Relaxed structures from a DFT study of interstitial C near the interface of SiO2 on the polar faces of 4H-SiC

They can include metastable forms and reference structures, such as a clean host or a free molecule. Learned potentials proposed many of the starting structures, and made any amorphous part.

A periodic cell (C92H8O63Si120, charge +2), relaxed in r2SCAN:
283
Lattice="11.0972 0 0 -0.4268 11.089 0 -0.8096 0.6209 25.9901" pbc="T T T"
C 4.069 4.623 0.48
C 4.936 1.628 0.627
C 3.178 7.615 0.602
C 10.858 0.1 0.742
C 7.971 1.032 0.704
C 1.892 2.371 0.74
C 7.045 3.874 0.745
C 0.977 5.288 0.694
C 6.167 6.853 0.673
C 8.286 9.015 0.676
C 2.324 10.55 0.736
C 10.022 3.038 0.763
C 9.194 6.052 0.785
C 0.189 8.278 0.781
C 5.309 9.807 0.76
Si 2.756 5.84 1.121
Si 3.631 2.889 1.204
Si 5.75 5.113 1.244
Si 7.045 10.316 1.219
Si 6.603 2.162 1.313
Si 7.867 7.306 1.306
Si 4.884 8.074 1.29
Si 1.901 8.809 1.306
Si 9.99 9.49 1.347
Si 4.038 11.037 1.328
Si 1.465 0.65 1.351
Si 0.611 3.568 1.354
Si 8.748 4.303 1.357
Si -0.216 6.572 1.402
Si 9.642 1.353 1.466
C 3.624 2.888 3.146
C 2.746 5.827 3.087
C 1.474 0.659 3.244
C 6.604 2.138 3.212
C 0.625 3.598 3.245
C 8.744 4.344 3.241
C 5.745 5.088 3.156
C 7.896 7.301 3.198
C 4.889 8.059 3.2
C 1.908 8.796 3.209
C 10.007 9.513 3.241
C 7.046 10.312 3.151
C 4.04 11.031 3.22
C 9.609 1.379 3.311
C -0.211 6.559 3.265
Si 4.447 6.295 3.732
Si 6.634 8.572 3.747
Si 6.179 0.419 3.826
Si 3.187 1.172 3.833
Si 5.317 3.367 3.808
Si 2.343 4.113 3.794
Si 7.449 5.58 3.815
Si 1.504 7.061 3.817
Si 3.6 9.31 3.811
Si 0.216 1.887 3.898
Si 8.306 2.622 3.864
Si 10.453 4.833 3.866
Si 9.599 7.794 3.855
Si 0.623 10.021 3.856
Si 8.735 10.745 3.871
C 4.451 6.273 5.646
C 6.175 0.406 5.736
C 5.319 3.357 5.723
C 2.346 4.12 5.725
C 7.45 5.585 5.725
C 1.502 7.066 5.73
C 6.654 8.567 5.658
C 3.622 9.287 5.742
C 3.188 1.162 5.752
C 0.205 1.89 5.784
C 8.301 2.623 5.757
C 10.449 4.843 5.757
C 9.605 7.8 5.75
C 0.63 10.023 5.766
C 8.726 10.749 5.769
Si 4.937 8.01 6.001
Si 5.747 5.072 6.32
Si 7.901 7.309 6.323
Si 1.483 0.665 6.395
Si 9.584 1.391 6.373
Si 6.594 2.126 6.36
Si 3.614 2.889 6.372
Si 0.641 3.621 6.369
Si 8.738 4.349 6.356
Si 2.758 5.839 6.358
Si -0.206 6.569 6.354
Si 1.905 8.785 6.37
Si 10.012 9.528 6.385
Si 7.017 10.28 6.372
Si 4.048 11.028 6.37
C 5.232 7.723 7.84
C 8.738 4.352 8.244
C 5.736 5.05 8.226
C -0.195 6.584 8.243
C 7.923 7.326 8.22
C 1.467 0.682 8.294
C 9.576 1.393 8.254
C 6.581 2.11 8.256
C 3.601 2.915 8.283
C 0.643 3.63 8.256
C 2.766 5.866 8.284
C 1.848 8.83 8.279
C 9.983 9.547 8.279
C 6.991 10.274 8.291
C 4 11.084 8.287
C 4.533 8.412 8.637
Si 7.017 3.815 8.847
Si 9.206 6.093 8.836
Si 7.889 0.929 8.928
Si 1.902 2.411 8.937
Si 10.042 3.104 8.86
Si 4.028 4.619 8.942
Si 1.044 5.333 8.923
Si 6.364 6.637 8.921
Si 0.141 8.315 8.916
Si 8.287 9.052 8.927
Si 2.301 10.554 8.942
Si -0.672 11.275 8.92
Si 4.867 1.711 8.955
Si 2.918 7.546 9.064
Si 5.318 10.061 9.071
C 10.046 3.102 10.721
C 6.98 3.853 10.695
C 9.158 6.125 10.683
C 7.875 0.933 10.84
C 1.901 2.42 10.843
C 4.028 4.624 10.844
C 1.044 5.349 10.834
C 6.16 6.837 10.768
C 0.176 8.307 10.806
C 8.283 9.056 10.816
C 2.319 10.535 10.828
C -0.676 11.283 10.812
C 4.87 1.67 10.884
C 3.146 7.569 10.902
C 5.309 9.835 10.908
Si 8.73 4.358 11.128
Si 1.458 0.692 11.441
Si 5.762 5.089 11.419
Si -0.265 6.568 11.429
Si 7.887 7.31 11.418
Si 10.003 9.559 11.43
Si 9.584 1.438 11.484
Si 6.601 2.173 11.483
Si 3.587 2.914 11.534
Si 0.594 3.627 11.485
Si 2.743 5.829 11.518
Si 4.891 8.074 11.493
Si 1.858 8.829 11.481
Si 7.039 10.304 11.502
Si 3.993 11.037 11.543
C 8.73 4.348 12.849
C 1.466 0.691 13.292
C 5.808 5.092 13.286
C -0.295 6.545 13.322
C 7.89 7.28 13.302
C 1.859 8.812 13.337
C 10.006 9.572 13.293
C 6.611 2.187 13.407
C 0.555 3.637 13.431
C 2.771 5.866 13.404
C 4.912 8.064 13.418
C 7.018 10.294 13.369
C 4.005 10.997 13.44
C 9.576 1.464 13.457
C 3.572 2.934 13.488
Si 7.629 5.446 13.829
Si 8.347 2.891 13.916
Si 10.185 4.803 13.883
Si 1.404 7.083 13.943
Si 9.586 7.828 13.881
Si 0.602 10.065 13.932
Si 6.16 0.442 14.007
Si 3.148 1.164 14.007
Si 0.217 1.888 14.029
Si 5.339 3.424 13.996
Si 4.548 6.307 13.959
Si 6.657 8.537 13.999
Si 8.725 10.792 13.977
Si 2.232 4.202 14.089
Si 3.545 9.228 14.071
C 8.708 4.421 15.176
H 1.234 7.156 15.387
O 9.525 7.956 15.506
O 6.043 0.439 15.612
O 2.944 1.046 15.63
O 5.511 3.643 15.617
O 4.802 6.177 15.577
O 6.982 8.57 15.622
O 0.655 10.236 15.57
O 8.73 10.528 15.601
O 0.425 1.683 15.681
O 1.967 4.487 15.692
O 3.323 8.938 15.673
Si 8.478 9.017 16.177
Si 1.519 0.567 16.271
H 8.685 4.463 16.262
Si 5.182 4.926 16.56
H 10.413 1.806 17.147
Si 2.383 5.138 17.136
O 2.432 6.755 17.11
Si 3.076 8.248 17.148
Si 6.223 0.746 17.182
O 7.452 1.784 17.316
O 3.867 4.573 17.422
O 6.27 5.292 17.684
O 8.749 8.965 17.737
O 4.886 1.45 17.776
O 4.545 8.174 17.798
O 1.644 0.433 17.863
O 6.088 10.397 17.879
O 10.011 1.532 17.981
O 2.09 9.123 18.08
Si 8.597 2.16 18.4
O 1.485 4.579 18.353
O 8.715 3.783 18.515
O 8.947 6.486 18.707
Si 5.576 9.063 18.659
Si 8.385 7.985 18.972
Si 1.469 10.332 18.97
O 6.772 8.061 19.07
Si 4.554 2.215 19.174
O 2.991 2.6 19.285
Si 5.885 5.042 19.288
O 5.489 3.485 19.427
Si 8.705 5.08 19.493
O 0.047 10.012 19.649
Si 1.878 3.692 19.672
O 8.135 1.457 19.783
H 4.832 5.935 19.758
O 4.833 9.557 19.988
O 0.528 2.981 20.216
O 7.236 5.231 20.159
O 2.489 10.671 20.201
O 4.958 1.165 20.325
O 9.039 8.586 20.306
O 9.814 4.871 20.64
Si 4.045 10.763 20.692
Si 10.083 9.7 20.827
O 2.436 4.646 20.888
Si 8.66 1.173 21.28
Si -0.519 3.602 21.301
O 9.25 10.998 21.314
O 9.506 2.486 21.733
O 1.058 6.709 21.741
O -0.225 9.045 22.083
O 7.349 0.926 22.219
Si 1.646 5.255 22.17
O 4.516 10.651 22.24
O 0.403 4.23 22.504
Si 0.196 7.646 22.74
Si 5.624 11.512 23.065
O 9.968 6.8 23.182
O 2.528 5.525 23.504
O 5.229 1.559 23.839
O 1.138 7.914 24.043
O 8.831 4.455 24.08
O 4.107 3.694 24.199
O 3.944 8.172 24.247
O 9.786 2.028 24.303
O 5.093 5.977 24.296
O 6.693 8.232 24.255
O 2.405 10.112 24.318
O 8.718 10.367 24.312
O 6.163 10.642 24.311
O 0.007 11.218 24.315
O 2.618 1.583 24.352
Si 9.598 5.869 24.438
Si 3.684 5.171 24.576
Si 4.073 2.2 24.726
Si 2.448 8.553 24.734
Si 5.332 7.504 24.784
Si 7.328 9.658 24.806
Si 1.506 11.31 24.875
Si 9.641 11.617 24.858
Si 8.809 3.115 25.016
O 7.459 2.132 25.304
O -0.09 5.639 25.262
O 8.567 6.76 25.333
H 1 3.003 25.634
H 6.273 4.477 25.64
H -0.641 8.853 25.675
H 4.46 10.437 25.657

A periodic cell (C92H8O63Si120, charge +2), relaxed in r2SCAN:
283
Lattice="11.0972 0 0 -0.4268 11.089 0 -0.8096 0.6209 25.9901" pbc="T T T"
C 4.068 4.627 0.485
C 4.933 1.628 0.626
C 3.178 7.613 0.6
C 10.855 0.101 0.74
C 7.968 1.03 0.705
C 1.89 2.374 0.738
C 7.042 3.884 0.746
C 0.977 5.292 0.706
C 6.169 6.851 0.669
C 8.286 9.011 0.673
C 2.322 10.55 0.734
C 10.019 3.041 0.766
C 9.191 6.055 0.795
C 0.185 8.276 0.773
C 5.309 9.806 0.758
Si 2.759 5.843 1.138
Si 3.63 2.894 1.2
Si 7.046 10.307 1.219
Si 1.461 0.652 1.343
Si 6.603 2.171 1.3
Si 5.746 5.121 1.259
Si 7.862 7.309 1.321
Si 4.888 8.069 1.286
Si 1.897 8.804 1.295
Si 9.989 9.487 1.343
Si 4.037 11.034 1.322
Si 0.609 3.571 1.357
Si 8.746 4.307 1.363
Si -0.219 6.574 1.409
Si 9.639 1.356 1.466
C 3.623 2.894 3.143
C 2.754 5.833 3.109
C 1.47 0.66 3.238
C 6.605 2.153 3.197
C 0.623 3.601 3.247
C 8.741 4.348 3.246
C 5.737 5.099 3.173
C 7.883 7.308 3.215
C 4.892 8.05 3.18
C 1.899 8.79 3.194
C 10.009 9.51 3.236
C 7.053 10.295 3.153
C 4.043 11.023 3.227
C 9.607 1.381 3.312
C -0.217 6.562 3.272
Si 6.211 0.429 3.774
Si 3.177 1.183 3.805
Si 5.316 3.378 3.809
Si 2.341 4.12 3.799
Si 7.444 5.585 3.83
Si 4.454 6.321 3.79
Si 1.498 7.06 3.825
Si 6.602 8.558 3.799
Si 3.604 9.262 3.777
Si 0.623 10.017 3.846
Si 0.212 1.891 3.897
Si 8.305 2.627 3.864
Si 10.449 4.836 3.87
Si 9.588 7.794 3.864
Si 8.741 10.742 3.865
C 6.232 0.419 5.679
C 3.196 1.159 5.745
C 5.316 3.37 5.728
C 2.345 4.116 5.728
C 7.445 5.588 5.734
C 4.458 6.321 5.709
C 1.495 7.07 5.738
C 6.597 8.555 5.717
C 3.604 9.238 5.683
C 0.206 1.892 5.786
C 8.296 2.626 5.761
C 10.446 4.843 5.76
C 9.59 7.802 5.758
C 0.629 10.024 5.757
C 8.743 10.748 5.759
Si 4.086 10.973 6.031
Si 5.737 5.1 6.345
Si 7.874 7.315 6.348
Si 4.902 8.029 6.332
Si 1.475 0.657 6.384
Si 9.578 1.393 6.373
Si 6.585 2.141 6.358
Si 3.622 2.897 6.37
Si 0.639 3.626 6.374
Si 8.731 4.357 6.36
Si 2.763 5.842 6.369
Si -0.216 6.572 6.359
Si 1.901 8.794 6.365
Si 10.019 9.523 6.382
Si 7.049 10.26 6.358
C 4.384 10.68 7.879
C 8.73 4.359 8.245
C 5.726 5.095 8.241
C -0.214 6.584 8.244
C 7.869 7.326 8.235
C 1.415 0.706 8.291
C 9.546 1.404 8.256
C 6.554 2.122 8.268
C 3.577 2.952 8.288
C 0.63 3.641 8.261
C 2.745 5.873 8.278
C 4.897 7.999 8.25
C 1.914 8.822 8.281
C 10.027 9.539 8.278
C 7.074 10.273 8.271
C 4.103 0.296 8.654
Si 7.007 3.867 8.848
Si 9.166 6.111 8.836
Si 7.862 0.925 8.942
Si 10.029 3.116 8.863
Si 4.016 4.67 8.933
Si 1.044 5.357 8.923
Si 6.189 6.786 8.899
Si 3.183 7.577 8.941
Si 0.188 8.288 8.913
Si 8.341 9.024 8.914
Si 10.374 11.282 8.923
Si 1.879 2.435 8.952
Si 5.508 9.586 8.959
Si 4.892 1.937 9.097
Si 2.059 10.505 9.052
C 10.043 3.103 10.725
C 6.979 3.856 10.702
C 9.157 6.125 10.685
C 7.865 0.933 10.848
C 4.027 4.629 10.842
C 1.044 5.353 10.834
C 6.162 6.834 10.794
C 3.184 7.582 10.842
C 0.186 8.301 10.804
C 8.293 9.05 10.806
C 5.306 9.789 10.812
C -0.686 11.286 10.815
C 1.899 2.421 10.855
C 2.283 10.524 10.878
C 4.88 1.702 10.953
Si 8.729 4.364 11.132
Si 5.765 5.101 11.421
Si -0.268 6.565 11.426
Si 7.879 7.302 11.415
Si 10.007 9.55 11.427
Si 1.435 0.705 11.467
Si 9.577 1.441 11.49
Si 6.625 2.188 11.519
Si 0.588 3.638 11.489
Si 2.75 5.856 11.489
Si 4.893 8.055 11.496
Si 1.875 8.782 11.479
Si 7.026 10.29 11.471
Si 4.012 11.01 11.507
Si 3.572 2.941 11.569
C 8.728 4.345 12.854
C 1.462 0.691 13.305
C 5.806 5.088 13.293
C -0.296 6.544 13.322
C 7.892 7.279 13.303
C 1.863 8.801 13.336
C 10.008 9.568 13.289
C 7.011 10.286 13.346
C 6.618 2.188 13.43
C 0.553 3.639 13.435
C 2.772 5.87 13.389
C 4.912 8.064 13.422
C 4.013 10.987 13.411
C 9.576 1.463 13.461
C 3.569 2.937 13.506
Si 7.628 5.448 13.832
Si 8.352 2.893 13.932
Si 10.184 4.806 13.886
Si 1.405 7.077 13.943
Si 9.585 7.825 13.881
Si 0.603 10.055 13.931
Si 6.162 0.433 14.001
Si 3.153 1.155 13.999
Si 0.215 1.89 14.039
Si 5.342 3.427 14.011
Si 4.545 6.307 13.958
Si 6.656 8.532 13.994
Si 8.721 10.786 13.965
Si 2.229 4.212 14.089
Si 3.548 9.22 14.069
C 8.713 4.426 15.183
H 1.236 7.147 15.388
O 9.526 7.959 15.506
O 6.032 0.424 15.605
O 2.956 1.02 15.621
O 5.51 3.645 15.631
O 4.79 6.178 15.578
O 6.979 8.571 15.618
O 0.652 10.229 15.568
O 8.719 10.527 15.588
O 0.436 1.683 15.688
O 1.964 4.5 15.692
O 3.321 8.945 15.674
Si 8.474 9.017 16.172
Si 1.526 0.558 16.268
H 8.694 4.47 16.268
Si 5.176 4.933 16.566
Si 2.378 5.144 17.139
O 2.426 6.76 17.114
Si 3.075 8.252 17.148
Si 6.219 0.741 17.175
H 10.422 1.81 17.157
O 7.449 1.777 17.306
O 3.861 4.579 17.428
O 6.264 5.304 17.689
O 8.743 8.967 17.733
O 4.883 1.447 17.77
O 4.543 8.172 17.798
O 1.649 0.433 17.86
O 6.085 10.394 17.876
O 10.006 1.528 17.982
O 2.091 9.126 18.083
Si 8.591 2.157 18.395
O 1.48 4.58 18.354
O 8.707 3.78 18.509
O 8.943 6.483 18.701
Si 5.574 9.062 18.659
Si 8.383 7.984 18.967
Si 1.47 10.334 18.971
O 6.771 8.061 19.072
Si 4.555 2.215 19.168
O 2.991 2.602 19.282
Si 5.884 5.043 19.291
O 5.492 3.484 19.419
Si 8.703 5.077 19.487
O 0.047 10.016 19.648
Si 1.877 3.693 19.672
O 8.128 1.457 19.779
H 4.829 5.93 19.771
O 4.832 9.557 19.987
O 0.529 2.978 20.215
O 7.236 5.229 20.159
O 2.488 10.674 20.202
O 4.959 1.165 20.32
O 9.042 8.582 20.3
O 9.815 4.867 20.632
Si 4.045 10.765 20.691
Si 10.081 9.7 20.823
O 2.434 4.646 20.889
Si 8.656 1.172 21.275
Si -0.521 3.599 21.298
O 9.244 10.996 21.308
O 9.504 2.484 21.728
O 1.052 6.707 21.741
O -0.227 9.045 22.08
O 7.347 0.927 22.218
Si 1.642 5.255 22.171
O 4.514 10.655 22.239
O 0.399 4.229 22.502
Si 0.193 7.647 22.74
Si 5.623 11.513 23.066
O 9.965 6.804 23.189
O 2.523 5.524 23.506
O 5.229 1.561 23.84
O 1.139 7.916 24.039
O 8.834 4.46 24.085
O 4.102 3.696 24.203
O 3.946 8.171 24.247
O 6.692 8.232 24.248
O 2.616 1.581 24.348
O 9.787 2.032 24.303
O 5.09 5.975 24.291
O 2.406 10.111 24.319
O 8.715 10.369 24.309
O 6.162 10.642 24.31
O 0.005 11.218 24.314
Si 9.596 5.876 24.447
Si 3.681 5.174 24.578
Si 4.07 2.2 24.724
Si 2.449 8.551 24.732
Si 5.334 7.501 24.783
Si 7.326 9.656 24.803
Si 1.505 11.309 24.872
Si 9.638 11.618 24.856
Si 8.81 3.118 25.018
O 7.462 2.13 25.304
O -0.09 5.651 25.271
O 8.559 6.762 25.341
H 0.996 3.01 25.632
H 6.269 4.503 25.641
H -0.653 8.843 25.667
H 4.461 10.442 25.655

A periodic cell (C92H8O63Si120, charge +3, net moment 1 μB), relaxed in r2SCAN:
283
Lattice="11.0972 0 0 -0.4268 11.089 0 -0.8096 0.6209 25.9901" pbc="T T T"
C 4.044 4.605 0.474
C 4.917 1.607 0.616
C 3.162 7.594 0.588
C 10.842 0.078 0.73
C 7.952 1.006 0.7
C 1.874 2.353 0.727
C 7.018 3.848 0.739
C 0.937 5.251 0.668
C 6.162 6.825 0.663
C 8.271 8.995 0.671
C 5.294 9.784 0.746
C 2.308 10.531 0.718
C 9.998 3.009 0.752
C 9.184 6.009 0.754
C 0.17 8.257 0.758
Si 2.745 5.836 1.133
Si 3.614 2.871 1.2
Si 7.019 10.293 1.232
Si 1.447 0.629 1.339
Si 6.576 2.138 1.314
Si 5.728 5.096 1.253
Si 7.837 7.313 1.33
Si 4.871 8.055 1.286
Si 1.884 8.794 1.291
Si 9.968 9.478 1.347
Si 4.02 11.017 1.315
Si 0.58 3.533 1.358
Si 8.721 4.265 1.36
Si -0.235 6.585 1.421
Si 9.621 1.326 1.467
C 3.611 2.866 3.135
C 2.725 5.804 3.083
C 1.456 0.637 3.227
C 6.587 2.116 3.209
C 0.605 3.578 3.236
C 8.723 4.326 3.235
C 5.724 5.07 3.155
C 7.867 7.288 3.21
C 4.867 8.029 3.174
C 1.876 8.769 3.179
C 9.986 9.492 3.233
C 7.024 10.28 3.166
C 4.024 11.002 3.204
C 9.591 1.357 3.307
C -0.241 6.54 3.26
Si 6.162 0.399 3.823
Si 3.169 1.148 3.808
Si 5.302 3.352 3.812
Si 2.329 4.085 3.791
Si 7.425 5.563 3.829
Si 4.432 6.286 3.755
Si 1.483 7.04 3.816
Si 6.577 8.546 3.803
Si 3.575 9.264 3.778
Si 0.603 9.999 3.845
Si 0.201 1.864 3.893
Si 8.289 2.602 3.867
Si 10.431 4.809 3.868
Si 9.566 7.784 3.873
Si 8.714 10.725 3.877
C 6.152 0.394 5.743
C 3.173 1.136 5.729
C 5.312 3.349 5.724
C 2.341 4.074 5.714
C 7.432 5.578 5.729
C 4.427 6.264 5.651
C 1.473 7.03 5.718
C 6.555 8.543 5.724
C 3.558 9.243 5.66
C 0.602 10.002 5.749
C 0.201 1.869 5.771
C 8.292 2.609 5.756
C 10.436 4.819 5.751
C 9.567 7.787 5.757
C 8.708 10.736 5.768
Si 4.818 7.984 6.193
Si 4.005 10.956 6.226
Si 5.724 5.082 6.335
Si 2.742 5.792 6.345
Si 1.865 8.754 6.347
Si 1.472 0.636 6.38
Si 9.585 1.384 6.369
Si 6.585 2.124 6.362
Si 3.623 2.848 6.366
Si 0.637 3.598 6.367
Si 8.722 4.345 6.361
Si -0.238 6.548 6.359
Si 7.845 7.314 6.352
Si 9.993 9.512 6.39
Si 7.002 10.269 6.386
C 4.739 7.971 8.095
C 3.988 10.571 8.122
C 9.651 1.435 8.245
C 0.672 3.613 8.249
C 8.738 4.371 8.242
C 5.716 5.126 8.228
C -0.235 6.564 8.238
C 7.834 7.371 8.234
C 1.503 0.65 8.279
C 6.631 2.153 8.259
C 3.655 2.799 8.284
C 2.74 5.773 8.254
C 1.84 8.742 8.255
C 10.007 9.54 8.281
C 7.138 10.398 8.297
C 4.646 9.34 8.361
Si 7.01 3.902 8.847
Si 9.143 6.127 8.835
Si 7.996 1.022 8.931
Si 1.929 2.38 8.942
Si 10.072 3.138 8.862
Si 4.046 4.583 8.928
Si 1.032 5.325 8.917
Si 6.143 6.854 8.881
Si 3.061 7.486 8.908
Si 0.151 8.277 8.907
Si 8.314 9.071 8.939
Si 2.235 10.441 8.935
Si -0.647 11.269 8.922
Si 5 1.724 9.053
Si 5.639 10.386 9.328
C 10.067 3.127 10.721
C 6.994 3.887 10.697
C 9.161 6.152 10.682
C 1.925 2.429 10.84
C 4.045 4.631 10.827
C 1.058 5.366 10.822
C 6.16 6.882 10.775
C 3.206 7.593 10.797
C 0.2 8.316 10.795
C 8.305 9.084 10.832
C 2.36 10.546 10.804
C -0.648 11.298 10.811
C 7.906 0.966 10.851
C 4.903 1.697 10.933
C 5.361 9.891 11.034
Si 8.746 4.387 11.13
Si 1.488 0.704 11.439
Si 5.775 5.13 11.41
Si -0.253 6.583 11.421
Si 7.887 7.331 11.417
Si 1.905 8.815 11.438
Si 10.035 9.569 11.435
Si 9.624 1.464 11.496
Si 6.642 2.216 11.516
Si 3.599 2.946 11.549
Si 0.617 3.649 11.483
Si 2.772 5.866 11.474
Si 4.909 8.094 11.493
Si 7.108 10.339 11.586
Si 4.014 11.064 11.595
C 8.75 4.366 12.851
C 1.497 0.709 13.287
C 5.826 5.118 13.283
C -0.275 6.563 13.314
C 7.909 7.303 13.306
C 1.895 8.826 13.302
C 10.036 9.59 13.297
C 6.638 2.213 13.427
C 0.579 3.657 13.423
C 2.795 5.893 13.369
C 4.931 8.092 13.426
C 7.061 10.326 13.427
C 9.605 1.485 13.463
C 3.592 2.96 13.492
C 4.017 11.025 13.473
Si 7.649 5.469 13.83
Si 8.376 2.916 13.931
Si 10.209 4.825 13.881
Si 1.431 7.103 13.919
Si 9.609 7.845 13.884
Si 0.639 10.077 13.918
Si 6.182 0.469 14.034
Si 3.166 1.194 14.026
Si 0.245 1.909 14.028
Si 5.359 3.455 14.002
Si 4.564 6.332 13.956
Si 6.68 8.554 14.02
Si 8.772 10.813 14.011
Si 2.252 4.235 14.075
Si 3.561 9.244 14.079
C 8.735 4.447 15.18
H 1.272 7.184 15.364
O 9.552 7.968 15.509
O 6.043 0.462 15.632
O 2.953 1.088 15.646
O 5.526 3.668 15.622
O 4.801 6.193 15.576
O 7.011 8.588 15.64
O 0.698 10.248 15.555
O 8.785 10.542 15.63
O 0.434 1.691 15.677
O 1.978 4.523 15.675
O 3.321 8.954 15.675
Si 8.511 9.028 16.192
Si 1.531 0.581 16.272
H 8.717 4.49 16.266
Si 5.183 4.947 16.566
Si 2.383 5.156 17.131
O 2.428 6.771 17.114
Si 6.228 0.765 17.201
H 10.418 1.818 17.159
Si 3.075 8.263 17.15
O 7.456 1.804 17.321
O 3.864 4.587 17.421
O 6.265 5.311 17.696
O 4.89 1.465 17.794
O 4.546 8.192 17.794
O 8.771 8.971 17.752
O 1.635 0.441 17.864
O 6.097 10.413 17.89
O 10.014 1.546 17.993
O 2.087 9.135 18.083
O 1.48 4.585 18.341
Si 8.6 2.174 18.406
O 8.714 3.795 18.53
O 8.945 6.495 18.718
Si 5.577 9.077 18.658
Si 8.383 7.993 18.98
Si 1.461 10.341 18.97
O 6.772 8.074 19.071
Si 4.547 2.232 19.187
O 2.98 2.606 19.286
Si 5.875 5.062 19.298
O 5.472 3.507 19.447
Si 8.694 5.092 19.503
Si 1.866 3.7 19.661
O 0.04 10.019 19.654
O 8.13 1.465 19.786
H 4.823 5.959 19.767
O 4.828 9.571 19.985
O 0.514 2.996 20.212
O 7.226 5.246 20.17
O 2.477 10.681 20.203
O 4.945 1.181 20.343
O 9.028 8.592 20.322
O 9.798 4.884 20.66
Si 4.033 10.773 20.686
Si 10.074 9.71 20.826
O 2.422 4.651 20.884
Si 8.653 1.179 21.28
Si -0.533 3.608 21.298
O 9.246 11.008 21.326
O 9.495 2.493 21.741
O 1.038 6.709 21.736
O -0.238 9.053 22.09
O 7.346 0.925 22.229
Si 1.629 5.255 22.16
O 4.5 10.648 22.239
O 0.386 4.235 22.512
Si 0.178 7.649 22.726
Si 5.614 11.502 23.053
O 9.94 6.799 23.17
O 2.505 5.527 23.506
O 5.228 1.545 23.848
O 1.114 7.9 24.041
O 8.801 4.435 24.079
O 4.079 3.677 24.19
O 3.936 8.15 24.241
O 2.603 1.563 24.338
O 9.762 2.004 24.296
O 5.082 5.951 24.291
O 6.696 8.197 24.259
O 2.397 10.091 24.307
O 8.706 10.336 24.31
O 6.145 10.613 24.296
O -0.008 11.198 24.303
Si 9.565 5.848 24.395
Si 3.665 5.157 24.562
Si 4.057 2.182 24.711
Si 2.435 8.531 24.714
Si 5.322 7.479 24.772
Si 7.31 9.639 24.794
Si 9.626 11.591 24.843
Si 1.494 11.289 24.854
Si 8.783 3.083 25.007
O 7.437 2.098 25.305
O -0.137 5.688 25.269
O 8.557 6.739 25.345
H 0.982 2.99 25.621
H 6.246 4.449 25.634
H 4.458 10.418 25.643
H -0.674 8.823 25.654
